Relaxed structures from a DFT study of S on Ge's site next to Sb on Ge's site in Ge (Fd-3m); at the measured lattice

They can include metastable forms, forms that only their symmetry keeps from distorting, and reference structures, such as a clean host or a free molecule. Many lattices were held, and may come from another functional. Learned potentials proposed many of the starting structures, and made any amorphous part.

A supercell with the defect (62 Ge, 1 S and 1 Sb atoms, charge +1), relaxed in HSE06:
64
Lattice="-11.3141 0.0001 0 -0.0001 11.3155 0 0 0 -11.3156" pbc="T T T"
S -1.521 8.566 -11.206
Ge -10.634 0.683 -10.554
Ge -5.02 0.779 -10.587
Ge -7.778 3.517 -10.614
Ge -2.119 3.526 -10.61
Ge -10.54 6.309 -10.641
Ge -4.945 6.37 -10.561
Ge -7.772 9.185 -10.612
Sb -3.375 10.501 -9.358
Ge -0.72 2.131 -9.169
Ge -6.396 2.156 -9.152
Ge -9.155 4.927 -9.196
Ge -3.54 4.923 -9.19
Ge -0.611 7.672 -9.188
Ge -6.366 7.8 -9.171
Ge -9.174 10.6 -9.193
Ge -7.802 0.715 -7.763
Ge -10.603 3.547 -7.788
Ge -4.979 3.564 -7.751
Ge -7.788 6.37 -7.784
Ge -2.169 6.369 -7.785
Ge -10.635 9.241 -7.785
Ge -2.144 0.778 -7.712
Ge -4.99 9.219 -7.739
Ge -9.209 2.137 -6.359
Ge -0.702 4.96 -6.378
Ge -9.213 7.783 -6.383
Ge -3.557 7.799 -6.363
Ge -0.73 10.641 -6.353
Ge -3.577 2.155 -6.334
Ge -6.383 4.983 -6.346
Ge -6.38 10.636 -6.349
Ge -2.116 3.516 -4.951
Ge -10.603 6.358 -4.958
Ge -7.764 9.184 -4.965
Ge -2.118 9.185 -4.956
Ge -10.605 0.707 -4.945
Ge -4.967 0.716 -4.927
Ge -7.781 3.536 -4.948
Ge -4.946 6.37 -4.942
Ge -3.533 4.927 -3.574
Ge -0.689 7.782 -3.554
Ge -9.15 10.618 -3.579
Ge -3.537 10.6 -3.555
Ge -6.37 2.138 -3.518
Ge -0.705 2.097 -3.512
Ge -9.192 4.944 -3.537
Ge -6.346 7.783 -3.516
Ge -2.089 6.308 -2.188
Ge -10.535 9.191 -2.193
Ge -7.785 0.707 -2.124
Ge -2.176 0.683 -2.095
Ge -10.61 3.526 -2.118
Ge -4.941 3.547 -2.125
Ge -7.771 6.357 -2.126
Ge -4.944 9.241 -2.093
Ge -3.541 7.673 -0.802
Ge -0.634 10.593 -0.779
Ge -9.216 2.097 -0.709
Ge -3.56 2.131 -0.694
Ge -0.704 4.938 -0.71
Ge -6.35 4.96 -0.712
Ge -9.173 7.782 -0.725
Ge -6.377 10.641 -0.685

A supercell with the defect (62 Ge, 1 S and 1 Sb atoms, charge +1), relaxed in PBEsol:
64
Lattice="-11.3141 0.0001 0 -0.0001 11.3155 0 0 0 -11.3156" pbc="T T T"
S -1.487 8.528 -11.237
Ge -5.015 0.776 -10.584
Ge -7.777 3.508 -10.615
Ge -2.116 3.52 -10.613
Ge -10.544 6.321 -10.634
Ge -4.948 6.365 -10.563
Ge -7.769 9.177 -10.614
Ge -10.635 0.681 -10.545
Sb -3.334 10.476 -9.401
Ge -0.718 2.133 -9.164
Ge -9.152 4.928 -9.198
Ge -3.537 4.919 -9.194
Ge -0.609 7.683 -9.166
Ge -6.362 7.797 -9.17
Ge -9.171 10.591 -9.195
Ge -6.392 2.156 -9.144
Ge -7.803 0.71 -7.766
Ge -10.6 3.55 -7.787
Ge -7.792 6.373 -7.784
Ge -2.167 6.363 -7.782
Ge -4.973 9.222 -7.755
Ge -10.637 9.251 -7.769
Ge -2.148 0.773 -7.718
Ge -4.982 3.575 -7.746
Ge -9.208 2.135 -6.362
Ge -0.699 4.957 -6.374
Ge -9.216 7.782 -6.38
Ge -3.557 7.796 -6.366
Ge -6.371 10.635 -6.358
Ge -3.585 2.154 -6.338
Ge -6.389 4.993 -6.341
Ge -0.735 10.652 -6.342
Ge -7.778 3.53 -4.951
Ge -2.115 3.507 -4.952
Ge -10.602 6.356 -4.953
Ge -7.758 9.18 -4.971
Ge -2.115 9.176 -4.958
Ge -10.605 0.716 -4.94
Ge -4.965 0.711 -4.927
Ge -4.947 6.373 -4.939
Ge -3.533 4.928 -3.578
Ge -9.144 10.62 -3.587
Ge -3.536 10.591 -3.558
Ge -6.367 2.136 -3.519
Ge -0.705 2.098 -3.501
Ge -9.192 4.936 -3.538
Ge -6.348 7.782 -3.512
Ge -0.684 7.784 -3.549
Ge -2.097 6.32 -2.186
Ge -10.535 9.203 -2.192
Ge -7.792 0.715 -2.126
Ge -2.185 0.68 -2.095
Ge -10.619 3.538 -2.11
Ge -4.941 3.551 -2.128
Ge -7.775 6.355 -2.127
Ge -4.959 9.251 -2.09
Ge -3.561 7.685 -0.802
Ge -0.648 10.599 -0.766
Ge -9.227 2.098 -0.709
Ge -3.564 2.133 -0.696
Ge -6.355 4.958 -0.715
Ge -0.713 4.954 -0.702
Ge -9.177 7.783 -0.729
Ge -6.388 10.653 -0.681

A supercell with the defect (62 Ge, 1 S and 1 Sb atoms, charge +1), relaxed in RPBE:
64
Lattice="-11.3141 0.0001 0 -0.0001 11.3155 0 0 0 -11.3156" pbc="T T T"
S -1.48 8.524 -11.244
Ge -5.008 0.769 -10.57
Ge -7.769 3.5 -10.621
Ge -2.115 3.519 -10.614
Ge -10.538 6.312 -10.631
Ge -4.948 6.369 -10.556
Ge -7.769 9.175 -10.616
Ge -10.637 0.683 -10.54
Sb -3.313 10.456 -9.423
Ge -0.723 2.132 -9.158
Ge -9.143 4.919 -9.2
Ge -3.536 4.916 -9.194
Ge -0.611 7.679 -9.165
Ge -6.361 7.803 -9.165
Ge -9.17 10.59 -9.196
Ge -6.39 2.154 -9.136
Ge -7.808 0.712 -7.763
Ge -10.602 3.555 -7.787
Ge -7.793 6.376 -7.786
Ge -2.175 6.366 -7.781
Ge -4.964 9.239 -7.764
Ge -10.643 9.256 -7.773
Ge -2.162 0.766 -7.726
Ge -4.986 3.581 -7.742
Ge -9.213 2.139 -6.359
Ge -0.703 4.962 -6.375
Ge -9.222 7.784 -6.384
Ge -3.563 7.803 -6.367
Ge -6.369 10.64 -6.36
Ge -3.591 2.151 -6.34
Ge -6.392 4.999 -6.337
Ge -0.742 10.655 -6.345
Ge -7.778 3.531 -4.95
Ge -2.109 3.499 -4.96
Ge -10.603 6.358 -4.952
Ge -7.75 9.173 -4.978
Ge -2.113 9.175 -4.959
Ge -10.606 0.713 -4.941
Ge -4.968 0.714 -4.921
Ge -4.945 6.376 -4.937
Ge -3.531 4.919 -3.587
Ge -9.135 10.619 -3.596
Ge -3.535 10.59 -3.559
Ge -6.37 2.14 -3.513
Ge -0.706 2.093 -3.499
Ge -9.192 4.937 -3.537
Ge -6.344 7.784 -3.505
Ge -0.685 7.785 -3.545
Ge -2.1 6.312 -2.192
Ge -10.53 9.21 -2.196
Ge -7.791 0.712 -2.125
Ge -2.19 0.682 -2.092
Ge -10.618 3.536 -2.111
Ge -4.941 3.555 -2.126
Ge -7.776 6.357 -2.126
Ge -4.955 9.257 -2.084
Ge -3.561 7.681 -0.8
Ge -0.647 10.604 -0.767
Ge -9.229 2.093 -0.708
Ge -3.57 2.132 -0.691
Ge -6.353 4.963 -0.711
Ge -0.712 4.951 -0.703
Ge -9.181 7.784 -0.729
Ge -6.385 10.656 -0.674

A supercell with the defect (62 Ge, 1 S and 1 Sb atoms, charge +1), relaxed in r2SCAN:
64
Lattice="-11.3141 0.0001 0 -0.0001 11.3155 0 0 0 -11.3156" pbc="T T T"
S -1.519 8.567 -11.208
Ge -10.634 0.683 -10.555
Ge -5.023 0.783 -10.587
Ge -7.78 3.517 -10.613
Ge -2.119 3.525 -10.611
Ge -10.538 6.309 -10.641
Ge -4.944 6.371 -10.563
Ge -7.771 9.184 -10.612
Sb -3.379 10.501 -9.354
Ge -0.72 2.131 -9.168
Ge -6.398 2.159 -9.151
Ge -9.156 4.927 -9.194
Ge -3.54 4.923 -9.19
Ge -0.607 7.671 -9.185
Ge -6.367 7.798 -9.17
Ge -9.176 10.598 -9.193
Ge -7.803 0.715 -7.765
Ge -10.603 3.547 -7.788
Ge -7.789 6.37 -7.783
Ge -2.167 6.369 -7.786
Ge -10.637 9.241 -7.783
Ge -2.144 0.781 -7.708
Ge -4.98 3.568 -7.749
Ge -4.995 9.217 -7.734
Ge -9.209 2.137 -6.36
Ge -0.702 4.959 -6.378
Ge -9.213 7.783 -6.382
Ge -3.557 7.797 -6.362
Ge -3.578 2.158 -6.332
Ge -6.386 4.986 -6.343
Ge -6.382 10.637 -6.346
Ge -0.731 10.642 -6.35
Ge -10.602 6.357 -4.959
Ge -7.765 9.184 -4.964
Ge -2.118 9.184 -4.957
Ge -10.604 0.709 -4.946
Ge -4.965 0.716 -4.926
Ge -7.78 3.534 -4.949
Ge -2.117 3.517 -4.95
Ge -4.946 6.371 -4.941
Ge -3.535 4.927 -3.573
Ge -0.687 7.781 -3.556
Ge -9.148 10.621 -3.581
Ge -3.537 10.599 -3.553
Ge -6.369 2.137 -3.518
Ge -0.705 2.097 -3.512
Ge -9.192 4.942 -3.537
Ge -6.346 7.783 -3.515
Ge -2.089 6.308 -2.191
Ge -10.53 9.191 -2.197
Ge -7.785 0.709 -2.125
Ge -2.175 0.682 -2.095
Ge -10.61 3.527 -2.118
Ge -4.941 3.547 -2.125
Ge -7.769 6.356 -2.127
Ge -4.946 9.241 -2.091
Ge -3.543 7.672 -0.806
Ge -0.629 10.594 -0.784
Ge -9.217 2.097 -0.71
Ge -3.56 2.131 -0.694
Ge -0.705 4.938 -0.71
Ge -6.351 4.959 -0.712
Ge -9.171 7.78 -0.726
Ge -6.38 10.643 -0.684
